Relaxed structures from a DFT study of cyclo[C(CH2CH3)CH2CH2CH2CH] adsorbed on Al/Ni-terminated NiAl(110)

They can include metastable forms and reference structures, such as a clean host or a free molecule. Learned potentials proposed many of the starting structures, and made any amorphous part.

A slab (Al32C7H12Ni32), relaxed in rev-vdW-DF2 with the first 32 atoms held:
83
Lattice="9.9787 0 0 -3.3262 9.408 0 0 0 25" pbc="T T F"
Ni 0 0 6
Al 2.495 0 6
Ni 4.989 0 6
Al 7.484 0 6
Al -0.832 2.352 6
Ni 1.663 2.352 6
Al 4.158 2.352 6
Ni 6.652 2.352 6
Ni -1.663 4.704 6
Al 0.832 4.704 6
Ni 3.326 4.704 6
Al 5.821 4.704 6
Al -2.495 7.056 6
Ni 0 7.056 6
Al 2.495 7.056 6
Ni 4.989 7.056 6
Al 0.832 1.176 8.037
Ni 3.326 1.176 8.037
Al 5.821 1.176 8.037
Ni 8.316 1.176 8.037
Ni 0 3.528 8.037
Al 2.495 3.528 8.037
Ni 4.989 3.528 8.037
Al 7.484 3.528 8.037
Al -0.832 5.88 8.037
Ni 1.663 5.88 8.037
Al 4.158 5.88 8.037
Ni 6.653 5.88 8.037
Ni -1.663 8.232 8.037
Al 0.832 8.232 8.037
Ni 3.326 8.232 8.037
Al 5.821 8.232 8.037
Ni 0.001 0.001 10.024
Ni 4.994 0.008 10.037
Ni 6.647 2.344 10.038
Ni 1.661 2.351 10.026
Ni -1.664 4.704 10.028
Ni 3.325 4.705 10.023
Ni 0 7.056 10.027
Ni 4.989 7.056 10.027
Al 2.496 0 10.057
Al 7.482 0 10.062
Al 4.158 2.351 10.061
Al 9.145 2.353 10.056
Al 0.83 4.704 10.059
Al 5.822 4.703 10.056
Al -2.495 7.056 10.06
Al 2.494 7.059 10.059
Ni 3.321 1.179 11.983
Ni 8.317 1.175 11.979
Ni -0.004 3.527 11.984
Ni 4.987 3.53 11.979
Ni 1.662 5.882 11.981
Ni 6.65 5.877 11.983
Ni -1.661 8.233 11.983
Ni 3.327 8.235 11.988
Al 2.489 3.532 12.142
Al 4.157 5.878 12.146
Al 0.829 8.232 12.146
Al 5.828 8.232 12.145
Al 0.828 1.176 12.152
Al 5.819 1.181 12.242
Al 7.484 3.529 12.151
Al -0.832 5.88 12.161
H 3.48 8.119 14.473
H 3.249 1.309 14.59
H 8.24 0.557 14.802
H 4.397 3.56 14.806
H 1.215 8.248 15.135
H 6.521 2.54 15.261
C 6.337 1.469 15.373
C 5.113 0.914 15.518
C 3.786 1.596 15.525
C 3.386 8.522 15.502
C 7.446 0.47 15.567
C 3.832 3.115 15.642
H 2.818 3.542 15.618
C 1.902 8.838 15.773
H 3.803 7.765 16.181
H 3.173 1.163 16.337
H 7.937 0.634 16.544
H 4.315 3.428 16.58
H 1.604 8.62 16.816

A slab (Al32C7H12Ni32), relaxed in rev-vdW-DF2 with the first 32 atoms held:
83
Lattice="9.9787 0 0 -3.3262 9.408 0 0 0 25" pbc="T T F"
Ni 0 0 6
Al 2.495 0 6
Ni 4.989 0 6
Al 7.484 0 6
Al -0.832 2.352 6
Ni 1.663 2.352 6
Al 4.158 2.352 6
Ni 6.652 2.352 6
Ni -1.663 4.704 6
Al 0.832 4.704 6
Ni 3.326 4.704 6
Al 5.821 4.704 6
Al -2.495 7.056 6
Ni 0 7.056 6
Al 2.495 7.056 6
Ni 4.989 7.056 6
Al 0.832 1.176 8.037
Ni 3.326 1.176 8.037
Al 5.821 1.176 8.037
Ni 8.316 1.176 8.037
Ni 0 3.528 8.037
Al 2.495 3.528 8.037
Ni 4.989 3.528 8.037
Al 7.484 3.528 8.037
Al -0.832 5.88 8.037
Ni 1.663 5.88 8.037
Al 4.158 5.88 8.037
Ni 6.653 5.88 8.037
Ni -1.663 8.232 8.037
Al 0.832 8.232 8.037
Ni 3.326 8.232 8.037
Al 5.821 8.232 8.037
Ni 4.991 0.001 10.025
Ni 1.665 2.353 10.025
Ni 6.653 2.354 10.026
Ni -1.663 4.702 10.028
Ni 3.327 4.704 10.026
Ni 0 7.055 10.028
Ni 4.995 7.065 10.036
Ni 6.647 9.399 10.037
Al 2.495 -0.001 10.057
Al 7.485 0.001 10.063
Al -0.831 2.351 10.056
Al 4.16 2.353 10.057
Al 0.832 4.704 10.059
Al 5.822 4.706 10.059
Al -2.495 7.056 10.06
Al 2.495 7.056 10.056
Ni 3.331 1.177 11.979
Ni 8.321 1.177 11.982
Ni 0.001 3.525 11.982
Ni 4.991 3.526 11.982
Ni 1.666 5.879 11.981
Ni 6.658 5.884 11.983
Ni -1.657 8.225 11.982
Ni 3.326 8.231 11.98
Al 0.838 1.177 12.132
Al 4.162 5.878 12.137
Al 0.836 8.233 12.15
Al 5.825 1.177 12.157
Al 2.497 3.528 12.16
Al 7.485 3.527 12.161
Al -0.827 5.874 12.155
Al 5.824 8.236 12.239
H -1.635 8.183 14.511
H 3.381 7.997 14.682
H 4.322 5.839 14.771
H 0.852 1.156 14.921
H 6.662 5.894 14.977
H 8.625 0.383 15.192
C 5.335 8.709 15.334
C 4.092 7.885 15.525
C 6.469 7.991 15.488
C -2.1 8.484 15.48
H 2.46 0.864 15.605
C 1.401 0.577 15.682
C 4.619 6.434 15.653
C 6.161 6.535 15.73
H -1.527 7.927 16.244
H 3.545 8.214 16.426
H 4.193 5.914 16.523
H 1.021 0.892 16.665
H 6.56 6.221 16.712

A slab (Al32C7H12Ni32), relaxed in rev-vdW-DF2 with the first 32 atoms held:
83
Lattice="9.9787 0 0 -3.3262 9.408 0 0 0 25" pbc="T T F"
Ni 0 0 6
Al 2.495 0 6
Ni 4.989 0 6
Al 7.484 0 6
Al -0.832 2.352 6
Ni 1.663 2.352 6
Al 4.158 2.352 6
Ni 6.652 2.352 6
Ni -1.663 4.704 6
Al 0.832 4.704 6
Ni 3.326 4.704 6
Al 5.821 4.704 6
Al -2.495 7.056 6
Ni 0 7.056 6
Al 2.495 7.056 6
Ni 4.989 7.056 6
Al 0.832 1.176 8.037
Ni 3.326 1.176 8.037
Al 5.821 1.176 8.037
Ni 8.316 1.176 8.037
Ni 0 3.528 8.037
Al 2.495 3.528 8.037
Ni 4.989 3.528 8.037
Al 7.484 3.528 8.037
Al -0.832 5.88 8.037
Ni 1.663 5.88 8.037
Al 4.158 5.88 8.037
Ni 6.653 5.88 8.037
Ni -1.663 8.232 8.037
Al 0.832 8.232 8.037
Ni 3.326 8.232 8.037
Al 5.821 8.232 8.037
Ni 1.662 2.35 10.028
Ni 6.652 2.352 10.027
Ni 3.328 4.705 10.025
Ni 8.314 4.702 10.026
Ni 0.006 7.065 10.034
Ni 4.99 7.056 10.027
Ni 1.658 9.4 10.039
Ni 6.65 9.406 10.027
Al 2.495 0 10.06
Al 7.482 -0.001 10.058
Al 4.157 2.35 10.059
Al 9.146 2.351 10.058
Al 0.832 4.704 10.056
Al 5.821 4.704 10.058
Al -2.495 7.056 10.057
Al 2.495 7.057 10.06
Ni 3.319 1.173 11.987
Ni 8.312 1.175 11.983
Ni -0.002 3.527 11.98
Ni 4.989 3.529 11.981
Ni 1.664 5.883 11.979
Ni 6.651 5.88 11.983
Ni -1.664 8.236 11.979
Ni 3.324 8.231 11.982
Al 5.822 1.178 12.144
Al 2.494 3.531 12.144
Al -0.834 5.88 12.133
Al 0.823 1.175 12.152
Al 7.483 3.528 12.162
Al 4.158 5.88 12.159
Al 0.83 8.229 12.237
Al 5.819 8.232 12.16
H 3.204 1.311 14.493
H 1.395 5.547 14.786
H -1.023 6.382 14.787
H 5.51 0.976 14.88
H -1.679 9.06 15.133
H 2.291 7.758 15.328
C 1.418 8.404 15.439
C 3.391 0.964 15.528
C 4.854 0.485 15.625
C -0.337 6.555 15.645
C 0.149 7.966 15.584
H 0.309 4.477 15.691
C 0.749 5.486 15.678
C -0.798 9.122 15.8
H 3.162 1.807 16.195
H -0.997 6.457 16.528
H 5.306 0.71 16.609
H 1.388 5.598 16.568
H -1.19 9.095 16.834

A slab (Al32C7H12Ni32), relaxed in rev-vdW-DF2 with the first 32 atoms held:
83
Lattice="9.9787 0 0 -3.3262 9.408 0 0 0 25" pbc="T T F"
Ni 0 0 6
Al 2.495 0 6
Ni 4.989 0 6
Al 7.484 0 6
Al -0.832 2.352 6
Ni 1.663 2.352 6
Al 4.158 2.352 6
Ni 6.652 2.352 6
Ni -1.663 4.704 6
Al 0.832 4.704 6
Ni 3.326 4.704 6
Al 5.821 4.704 6
Al -2.495 7.056 6
Ni 0 7.056 6
Al 2.495 7.056 6
Ni 4.989 7.056 6
Al 0.832 1.176 8.037
Ni 3.326 1.176 8.037
Al 5.821 1.176 8.037
Ni 8.316 1.176 8.037
Ni 0 3.528 8.037
Al 2.495 3.528 8.037
Ni 4.989 3.528 8.037
Al 7.484 3.528 8.037
Al -0.832 5.88 8.037
Ni 1.663 5.88 8.037
Al 4.158 5.88 8.037
Ni 6.653 5.88 8.037
Ni -1.663 8.232 8.037
Al 0.832 8.232 8.037
Ni 3.326 8.232 8.037
Al 5.821 8.232 8.037
Ni 4.987 0.001 10.028
Ni 1.662 2.352 10.03
Ni 6.653 2.353 10.024
Ni -1.663 4.702 10.028
Ni 3.325 4.704 10.028
Ni -0.001 7.056 10.025
Ni 4.993 7.062 10.031
Ni 6.648 9.402 10.036
Al 2.492 0 10.06
Al 7.484 -0.001 10.061
Al -0.831 2.351 10.058
Al 4.156 2.353 10.059
Al 0.831 4.704 10.06
Al 5.821 4.704 10.057
Al -2.496 7.057 10.059
Al 2.494 7.056 10.056
Ni 3.323 1.177 11.983
Ni 8.316 1.174 11.98
Ni -0.001 3.526 11.985
Ni 4.988 3.531 11.982
Ni 1.664 5.884 11.984
Ni 6.658 5.877 11.977
Ni -1.67 8.231 11.985
Ni 3.316 8.236 11.98
Al 5.817 1.184 12.15
Al 4.157 5.882 12.14
Al 0.829 1.176 12.157
Al 2.493 3.529 12.161
Al 7.484 3.523 12.158
Al -0.828 5.878 12.151
Al 0.824 8.232 12.153
Al 5.814 8.224 12.217
H 3.347 8.709 14.511
H 4.48 5.459 14.829
H 7.242 5.913 14.79
H -1.849 8.274 14.812
H 2.434 6.643 15.271
H 5.875 9.205 15.405
C 5.234 8.325 15.493
C 3.732 8.417 15.512
C 5.678 7.06 15.636
C 4.523 6.094 15.741
C 7.086 6.566 15.677
C -1.816 7.644 15.717
H -0.811 7.196 15.765
C 3.272 6.989 15.896
H 3.365 9.188 16.21
H 7.193 5.886 16.544
H 4.654 5.386 16.577
H -1.94 8.3 16.592
H 2.927 6.972 16.941

A slab (Al32C7H12Ni32), relaxed in rev-vdW-DF2 with the first 32 atoms held:
83
Lattice="9.9787 0 0 -3.3262 9.408 0 0 0 25" pbc="T T F"
Ni 0 0 6
Al 2.495 0 6
Ni 4.989 0 6
Al 7.484 0 6
Al -0.832 2.352 6
Ni 1.663 2.352 6
Al 4.158 2.352 6
Ni 6.652 2.352 6
Ni -1.663 4.704 6
Al 0.832 4.704 6
Ni 3.326 4.704 6
Al 5.821 4.704 6
Al -2.495 7.056 6
Ni 0 7.056 6
Al 2.495 7.056 6
Ni 4.989 7.056 6
Al 0.832 1.176 8.037
Ni 3.326 1.176 8.037
Al 5.821 1.176 8.037
Ni 8.316 1.176 8.037
Ni 0 3.528 8.037
Al 2.495 3.528 8.037
Ni 4.989 3.528 8.037
Al 7.484 3.528 8.037
Al -0.832 5.88 8.037
Ni 1.663 5.88 8.037
Al 4.158 5.88 8.037
Ni 6.653 5.88 8.037
Ni -1.663 8.232 8.037
Al 0.832 8.232 8.037
Ni 3.326 8.232 8.037
Al 5.821 8.232 8.037
Ni 0.002 0.001 10.027
Ni 4.995 0.008 10.038
Ni 6.647 2.343 10.035
Ni 1.662 2.352 10.027
Ni -1.662 4.705 10.026
Ni 3.325 4.702 10.025
Ni 0 7.055 10.026
Ni 4.99 7.057 10.028
Al 2.496 0 10.057
Al 7.484 -0.001 10.06
Al -0.832 2.351 10.058
Al 4.158 2.351 10.06
Al 0.831 4.703 10.058
Al 5.821 4.703 10.057
Al -2.494 7.057 10.058
Al 2.495 7.057 10.058
Ni 3.329 1.177 11.981
Ni 8.315 1.171 11.98
Ni 0.002 3.528 11.983
Ni 4.989 3.522 11.98
Ni 1.663 5.877 11.98
Ni 6.655 5.88 11.98
Ni -1.661 8.232 11.983
Ni 3.333 8.232 11.986
Al 7.487 3.527 12.134
Al 4.159 5.874 12.143
Al 0.829 8.228 12.14
Al 0.833 1.176 12.16
Al 5.822 1.174 12.237
Al 2.495 3.527 12.159
Al -0.831 5.879 12.162
Al 5.828 8.232 12.154
H 3.366 8.007 14.482
H 7.688 2.897 14.815
H 5.293 3.794 14.785
H 1.06 8.382 14.846
H 8.28 0.208 15.174
H 4.333 1.6 15.306
C 5.19 0.934 15.426
C 3.171 8.344 15.519
C 6.467 1.342 15.591
C 1.719 8.854 15.601
C 6.987 2.74 15.664
C 5.927 3.836 15.686
H 6.392 4.833 15.708
C 7.382 0.162 15.82
H 3.371 7.486 16.177
H 7.636 2.818 16.557
H 5.274 3.737 16.566
H 1.249 8.633 16.578
H 7.749 0.173 16.863
